Relaxed structures from a DFT study of these cases:
- butanal adsorbed on amorphous WO3 with 4.1 OH per nm² (a model of tungsten's native oxide)
- the reaction O-H* + butanal → O-(butanal·H)* on amorphous WO3 with 4.1 OH per nm² (a model of tungsten's native oxide)
- the reaction butanal → butanal* (bound by its C and its O) on amorphous WO3 with 4.1 OH per nm² (a model of tungsten's native oxide)
- the reaction butanal → C4H7O* + H* (as an enolate) on amorphous WO3 with 4.1 OH per nm² (a model of tungsten's native oxide)
- the reaction butanal → C4H7O* + H* (by C-H scission) on amorphous WO3 with 4.1 OH per nm² (a model of tungsten's native oxide)

They can include metastable forms and reference structures, such as a clean host or a free molecule. Learned potentials proposed many of the starting structures, and made any amorphous part.

A slab (C4H14O76W24), relaxed in r2SCAN+rVV10 with the first 41 atoms held:
118
Lattice="13 0 0 -6.5 11.2583 0 0 0 32.5" pbc="T T F"
O 9.265 6.312 6
O 4.03 7.802 6.834
O 5.083 1.396 6.901
O 6.802 7.093 6.996
W 8.525 6.497 7.505
O 9.619 2.319 7.848
W 5.19 7.299 7.954
O -4.59 11.031 8.09
O 8.461 4.839 8.161
O -3.351 7.589 8.39
W 5.209 1.922 8.495
O -0.436 8.037 8.541
O 4.078 3.421 8.591
O 6.772 2.964 8.651
O 0 2.267 8.779
O 4.562 5.848 8.786
O 1.914 5.646 9.039
W 8.707 3.062 9.056
O 5.324 8.605 9.173
O 6.236 0.538 9.312
O -2.498 9.727 9.434
O 3.776 1.086 9.534
O 7.17 6.813 9.628
W -1.751 8.041 9.59
W 3.143 4.679 9.686
W -3.952 10.958 9.659
O -5.116 9.355 10.006
O -2.032 6.262 10.066
O 8.383 1.628 10.191
O 9.856 3.882 10.182
O 2.038 3.284 10.321
W 0.402 2.379 10.408
O 1.269 0.734 10.642
W 6.707 8.163 10.662
O -0.513 4.042 10.75
W 7.045 0.512 11.014
O 11.819 1.503 11.228
O 2.555 7.682 11.188
O 1.342 10.29 11.179
O 3.686 5.254 11.291
O -0.996 8.367 11.286
O 5.687 9.825 11.334
W -1.938 4.934 11.457
O 5.265 7.29 11.635
O 5.376 0.197 11.741
O -3.496 10.41 11.77
O 9.227 5.732 11.988
O 7.723 7.874 12.203
W 5.108 11.237 12.218
O -1.007 6.107 12.44
W 3.578 7.037 12.366
O 7.266 1.657 12.527
O 3.243 1.706 12.626
O 3.456 10.977 12.717
O 10.616 3.755 12.796
W 3.879 0.162 12.943
O 0.639 2.831 12.905
W -0.729 8.172 13.172
O -2.721 7.718 13.339
W 8.761 6.785 13.353
O 0.996 8.675 13.379
O 2.384 5.991 13.472
O 3.573 8.445 13.579
O 12.586 0.006 13.677
O -1.377 9.712 13.656
O 7.254 5.864 14.047
O 4.661 5.843 14.112
O 5.303 0.927 14.228
W 6.801 1.889 14.335
O 8.625 2.899 14.413
O 6.081 3.473 14.38
O 7.94 0.002 14.455
W 2.391 9.761 14.454
O -3.722 10.92 14.503
W 0.72 3.242 14.587
O 9.714 5.495 14.568
W 10.166 3.713 14.74
O 10.909 1.793 14.816
O 2.6 3.493 14.766
O -0.908 4.069 14.806
O -0.637 7.164 14.819
O 8.271 8.171 14.865
H -1.432 6.623 14.958
W 3.095 5.307 15.115
O 3.97 10.446 15.33
H 0.48 5.805 15.404
O 0.422 1.755 15.528
O 1.109 5.061 15.538
W 6.105 5.476 15.472
W -4.628 9.791 15.604
W 11.769 0.462 15.695
O 1.807 9.002 15.88
O 6.723 10.421 16.063
O 7.074 1.784 16.239
O 4.454 4.682 16.2
O 2.893 6.751 16.213
H 2.297 7.548 16.223
O 6.127 6.957 16.296
H 7.541 1.04 16.631
H 7.249 3.513 16.64
O 10.122 3.754 16.576
O 7.175 4.493 16.624
H 9.198 6.201 16.914
O -3.725 9.641 17.035
H -1.308 5.884 17.118
O 11.432 0.855 17.325
O -0.92 3.496 17.799
C -2.165 4.085 17.806
H -1.039 2.536 17.896
C -1.999 5.583 17.913
C -3.288 6.393 17.859
H -3.017 7.45 17.854
H 10.189 3.674 18.588
H -1.475 5.763 18.857
H 8.4 5.092 19.016
C 8.761 6.122 19.018
H 7.884 6.767 18.951
H 9.247 6.313 19.978
